Relaxed structures: I41md NbP(001) on F-43m SiGe(110)

6 cells of NbP(001) on 3 of SiGe(110), with [010] along [1-1-2]; the film is strained by +1.6% and −4.2% in the plane and +1.4% along its normal. The learned potential PET-MAD placed the film on the substrate, for up to three pairs of terminations. DFT then relaxed up to 6 Å on each side of the interface, with the rest of the substrate held and the rest of the film rigid, and the same atoms of each slab alone.

The interface (36 Ge, 6 H, 30 Nb, 30 P and 36 Si atoms), relaxed in r2SCAN+rVV10:
138
Lattice="3.9106 5.5305 0 -7.8213 5.5305 0 0 0 50.4" pbc="T T F"
H 0.014 0.519 6.589
H -1.949 3.64 6.559
H 1.962 3.64 6.559
H -3.897 6.05 6.589
H 0.014 6.05 6.589
H -1.949 9.171 6.559
Si 0.007 1.399 7.796
Ge -1.948 2.748 7.812
Si -3.903 6.929 7.796
Si 0.007 6.929 7.796
Ge -5.858 8.278 7.812
Ge -1.948 8.278 7.812
Si -5.86 4.153 9.731
Si -1.95 4.153 9.731
Si 1.961 4.153 9.731
Ge -7.814 5.533 9.731
Ge -3.903 5.533 9.731
Ge 0.007 5.533 9.731
Si 0.003 1.384 11.684
Ge -1.952 2.767 11.686
Si -3.908 6.914 11.684
Si 0.003 6.914 11.684
Ge -5.862 8.297 11.686
Ge -1.952 8.297 11.686
Ge 0 0 13.64
Si -5.866 4.148 13.64
Si -1.955 4.148 13.64
Si 1.955 4.148 13.64
Ge -3.911 5.53 13.64
Ge 0 5.531 13.64
Si 0 1.383 15.595
Ge -1.955 2.765 15.595
Ge 1.955 2.765 15.595
Si -3.911 6.913 15.595
Si 0 6.913 15.595
Ge -1.955 8.296 15.595
Ge 0 0 17.551
Si -5.866 4.148 17.551
Si -1.955 4.148 17.551
Si 1.955 4.148 17.551
Ge -3.911 5.53 17.551
Ge 0 5.531 17.551
Si 0 1.383 19.506
Ge -1.955 2.765 19.506
Ge 1.955 2.765 19.506
Si -3.911 6.913 19.506
Si 0 6.913 19.506
Ge -1.955 8.296 19.506
Ge 0 0 21.461
Si -5.866 4.148 21.461
Si -1.955 4.148 21.461
Si 1.955 4.148 21.461
Ge -3.911 5.53 21.461
Ge 0 5.531 21.461
Si 0 1.383 23.417
Ge -1.955 2.765 23.417
Ge 1.955 2.765 23.417
Si -3.911 6.913 23.417
Si 0 6.913 23.417
Ge -1.955 8.296 23.417
Si -5.824 4.193 25.339
Ge -3.861 5.543 25.347
Si -1.948 4.122 25.415
Si 1.949 4.171 25.364
Ge -7.81 5.526 25.355
Ge -0.013 5.524 25.382
Si -3.829 7.024 27.212
Si -0.002 1.406 27.286
Ge -5.843 8.312 27.302
Ge -1.872 8.377 27.29
Ge -1.98 2.765 27.422
Si -0.001 6.865 27.366
Si -5.608 4.247 29.239
Ge 3.848 5.547 29.2
Ge -3.925 5.948 29.287
Si 2.359 3.64 29.536
Ge -0.209 6.048 29.655
Si -2.041 3.289 29.813
Nb 0.193 3.759 31.341
Nb 2.17 6.507 31.318
Nb -0.375 8.295 31.338
Nb -2.325 5.508 31.37
Nb -5.025 7.415 31.415
Nb -3.067 10.138 31.448
P 0.535 1.432 32.324
P -4.661 5.096 32.322
P -2.7 7.825 32.318
P -2.054 3.24 32.406
P 2.495 4.197 32.359
P -0.082 6.024 32.399
Nb 1.526 2.796 34.235
Nb 3.488 5.566 34.243
Nb -3.679 6.473 34.224
Nb -1.724 9.248 34.226
Nb -1.068 4.637 34.265
Nb 0.889 7.402 34.27
P -0.739 2.337 35.238
P -3.359 4.177 35.227
P 1.213 5.096 35.236
P -5.959 6.023 35.214
P -1.404 6.944 35.228
P -4.005 8.783 35.213
Nb 0.556 1.411 37.166
Nb -2.051 3.254 37.166
Nb 2.512 4.176 37.166
Nb -4.658 5.098 37.166
Nb -0.095 6.019 37.166
Nb -2.703 7.863 37.166
P 0.231 3.715 38.129
P -2.376 5.558 38.129
P 2.187 6.48 38.129
P -4.983 7.402 38.129
P -0.42 8.324 38.129
P -3.028 10.167 38.129
Nb -0.743 2.333 40.008
Nb -3.35 4.176 40.008
Nb 1.212 5.098 40.008
Nb -5.957 6.019 40.008
Nb -1.395 6.941 40.008
Nb -4.002 8.785 40.008
P 1.537 2.793 41.006
P -1.07 4.636 41.006
P 3.493 5.558 41.006
P -3.677 6.48 41.006
P 0.886 7.402 41.006
P -1.722 9.245 41.006
Nb 0.237 3.713 42.964
Nb -2.37 5.556 42.964
Nb 2.192 6.478 42.964
Nb -4.977 7.4 42.964
Nb -0.415 8.322 42.964
Nb -3.022 10.165 42.964
P 0.561 1.409 43.88
P -2.046 3.252 43.88
P 2.516 4.174 43.88
P -4.653 5.096 43.88
P -0.091 6.018 43.88
P -2.698 7.861 43.88

The slab of F-43m SiGe(110) alone (36 Ge, 6 H and 36 Si atoms), relaxed in r2SCAN+rVV10:
78
Lattice="3.9106 5.5305 0 -7.8213 5.5305 0 0 0 38.4" pbc="T T F"
H 0.014 0.519 7.712
H -1.949 3.64 7.682
H 1.962 3.64 7.682
H -3.897 6.05 7.712
H 0.014 6.05 7.712
H -1.949 9.171 7.682
Si 0.007 1.399 8.919
Ge -1.948 2.748 8.934
Si -3.903 6.929 8.919
Si 0.007 6.929 8.919
Ge -5.858 8.278 8.934
Ge -1.948 8.278 8.934
Si -5.86 4.153 10.854
Si -1.95 4.153 10.854
Si 1.961 4.153 10.854
Ge -7.814 5.533 10.854
Ge -3.903 5.533 10.854
Ge 0.007 5.533 10.854
Si 0.003 1.384 12.807
Ge -1.952 2.767 12.809
Si -3.908 6.914 12.807
Si 0.003 6.914 12.807
Ge -5.862 8.297 12.809
Ge -1.952 8.297 12.809
Ge 0 0 14.763
Si -5.866 4.148 14.763
Si -1.955 4.148 14.763
Si 1.955 4.148 14.763
Ge -3.911 5.53 14.763
Ge 0 5.531 14.763
Si 0 1.383 16.718
Ge -1.955 2.765 16.718
Ge 1.955 2.765 16.718
Si -3.911 6.913 16.718
Si 0 6.913 16.718
Ge -1.955 8.296 16.718
Ge 0 0 18.673
Si -5.866 4.148 18.673
Si -1.955 4.148 18.673
Si 1.955 4.148 18.673
Ge -3.911 5.53 18.673
Ge 0 5.531 18.673
Si 0 1.383 20.629
Ge -1.955 2.765 20.629
Ge 1.955 2.765 20.629
Si -3.911 6.913 20.629
Si 0 6.913 20.629
Ge -1.955 8.296 20.629
Ge 0 0 22.584
Si -5.866 4.148 22.584
Si -1.955 4.148 22.584
Si 1.955 4.148 22.584
Ge -3.911 5.53 22.584
Ge 0 5.531 22.584
Si 0 1.383 24.539
Ge -1.955 2.765 24.539
Ge 1.955 2.765 24.539
Si -3.911 6.913 24.539
Si 0 6.913 24.539
Ge -1.955 8.296 24.539
Ge -0.002 0.015 26.514
Si -5.868 4.156 26.494
Si -1.959 4.156 26.494
Si 1.952 4.157 26.493
Ge -3.912 5.547 26.515
Ge -0.003 5.546 26.514
Si -0.007 1.347 28.517
Ge -1.961 2.732 28.456
Si -3.918 6.877 28.518
Si -0.008 6.878 28.517
Ge -5.871 8.263 28.455
Ge -1.961 8.262 28.456
Si -5.872 4.575 29.929
Si -1.962 4.575 29.929
Si 1.949 4.576 29.928
Ge -0.005 0.212 30.692
Ge -3.917 5.742 30.693
Ge -0.006 5.742 30.692

The strained slab of I41md NbP(001) alone (30 Nb and 30 P atoms), relaxed in r2SCAN+rVV10:
60
Lattice="3.9106 5.5305 0 -7.8213 5.5305 0 0 0 25.6" pbc="T T F"
Nb 0.287 3.783 6.588
Nb -2.318 5.625 6.588
Nb 2.242 6.548 6.588
Nb -4.927 7.468 6.589
Nb -0.363 8.39 6.588
Nb -2.97 10.234 6.589
P 0.613 1.478 7.434
P -1.993 3.321 7.435
P 2.569 4.243 7.434
P -4.6 5.164 7.434
P -0.038 6.086 7.436
P -2.645 7.929 7.434
Nb 1.591 2.86 9.334
Nb -1.016 4.704 9.335
Nb 3.546 5.625 9.334
Nb -3.623 6.547 9.334
Nb 0.939 7.469 9.335
Nb -1.668 9.312 9.334
P -0.69 2.399 10.314
P -3.297 4.243 10.314
P 1.266 5.164 10.314
P -5.904 6.086 10.314
P -1.342 7.008 10.314
P -3.949 8.851 10.314
Nb 0.614 1.478 12.243
Nb -1.993 3.321 12.243
Nb 2.569 4.243 12.243
Nb -4.601 5.165 12.243
Nb -0.038 6.086 12.243
Nb -2.645 7.93 12.243
P 0.289 3.782 13.206
P -2.318 5.625 13.206
P 2.244 6.547 13.206
P -4.926 7.469 13.206
P -0.363 8.391 13.206
P -2.97 10.234 13.206
Nb -0.686 2.4 15.085
Nb -3.293 4.243 15.085
Nb 1.27 5.165 15.085
Nb -5.9 6.087 15.085
Nb -1.338 7.008 15.085
Nb -3.945 8.852 15.085
P 1.595 2.86 16.082
P -1.012 4.704 16.082
P 3.55 5.625 16.082
P -3.62 6.547 16.082
P 0.943 7.469 16.082
P -1.664 9.312 16.082
Nb 0.294 3.78 18.041
Nb -2.313 5.623 18.041
Nb 2.25 6.545 18.041
Nb -4.92 7.467 18.041
Nb -0.357 8.389 18.041
Nb -2.965 10.232 18.041
P 0.618 1.476 18.956
P -1.989 3.319 18.956
P 2.573 4.241 18.956
P -4.596 5.163 18.956
P -0.034 6.085 18.956
P -2.641 7.928 18.956
